Crystal record: CaSiP2O8 (C2/m)

This crystal was built from CaSnP2O8 (C2/m; itself a constructed crystal) by replacing Sn by Si.

The geometry is from HSE06 (our DFT code, 420 eV cutoff) under symmetry constraints. Single-point runs followed with RPA@r2SCAN (VASP). Values from r2SCAN (our DFT code) follow a separate relaxation.

Computing times, on virtual CPUs of a shared AMD EPYC server
Method | k-points | One run
HSE06 (our DFT code) | 5×5×3 | 68 s on 1 CPU
HSE06 (VASP) | 4×4×3 | not given
r2SCAN (our DFT code) | 5×5×3 | 27 s on 1 CPU
r2SCAN+D3(BJ)-ATM (our DFT code) | 5×5×3 | 14 s on 1 CPU
TPSSh (VASP) | 3×3×2 | not given
RPA@r2SCAN (VASP) | n/a | not given
HSE06+BSE (VASP) | 7×7×4 | not given
One run is the wall time to compute the 12-atom cell from scratch, at fixed geometry with those k-points, plus any analysis of its bands, orbitals and charges, which differs between methods. Semilocal runs correct the energies, forces and stresses of HSE06 (VASP) for a coarse k-mesh, and a single run's time leaves them out. The time of a method with +BSE in its name includes its semilocal bands and screening, but not the run whose gap it borrows. The RPA's time for a cell covers about twenty starts of its program, on the primitive cell and several k-meshes, which count as one run.

The formation energy's elemental references include orthorhombic P. The RPA's numerical error is about 5 meV per atom in a crystal with a clear gap and 15 in one without, or at times three times that, so it doesn't resolve smaller differences.

The crystal is monoclinic (C2/m). Its primitive cell in POSCAR format:
CaSiP2O8
1.0
3.8482 -2.4937 -0.0656
3.8482 2.4937 -0.0656
-0.1884 0 6.9457
O P Ca Si
8 2 1 1
Direct
0.2199 0.2199 0.55
0.7801 0.7801 0.45
0.2987 0.2987 0.9121
0.7013 0.7013 0.0879
0.7789 0.272 0.3148
0.2211 0.728 0.6852
0.728 0.2211 0.6852
0.272 0.7789 0.3148
0.3601 0.3601 0.7105
0.6399 0.6399 0.2895
0 0 0
0 0 0.5

Band gap (eV): HSE06 gives 7.49, r2SCAN gives 6.39
Formation energy (eV/atom): HSE06 gives −2.682, r2SCAN gives −2.787, RPA@r2SCAN gives −2.789
Volume per atom (Å³): HSE06 gives 11.10, r2SCAN gives 10.98
Harmonic-mean electron mass (m_e): r2SCAN gives 0.528

In HSE06 the gap is indirect; the valence edge is mainly O p. TASK in the program GPAW has no result, as it didn't converge within the allowed steps. Excitons were added by the Bethe-Salpeter equation (HSE06+BSE, in VASP), on PBEsol bands moved rigidly to the gap of HSE06. In tests, such excitons' binding energies lay up to 35% above those of published calculations. The ions are held still. In a polar crystal their screening weakens the real binding, at times severalfold if it is well under 1 eV. The equation's k-mesh and limited bands can put its refractive index 5% off, or 10% near the absorption edge. HSE06's gap is often 1 to 3 eV too narrow in a wide-gap crystal, and about 1 eV in a thin film, which puts the excitons too low by as much, and an index up to 15% too high. In HSE06+BSE, the lowest direct exciton's binding energy is 0.97 eV, the lowest bright exciton's energy is 6.87 eV and the mean refractive index at 589 nm is 1.70. The binding energy counts from the smallest direct gap, and that exciton is dark or weak.

At 0 K, PBEsol in our DFT code finds it unstable, with imaginary vibration at the zone centre (down to 83i cm⁻¹).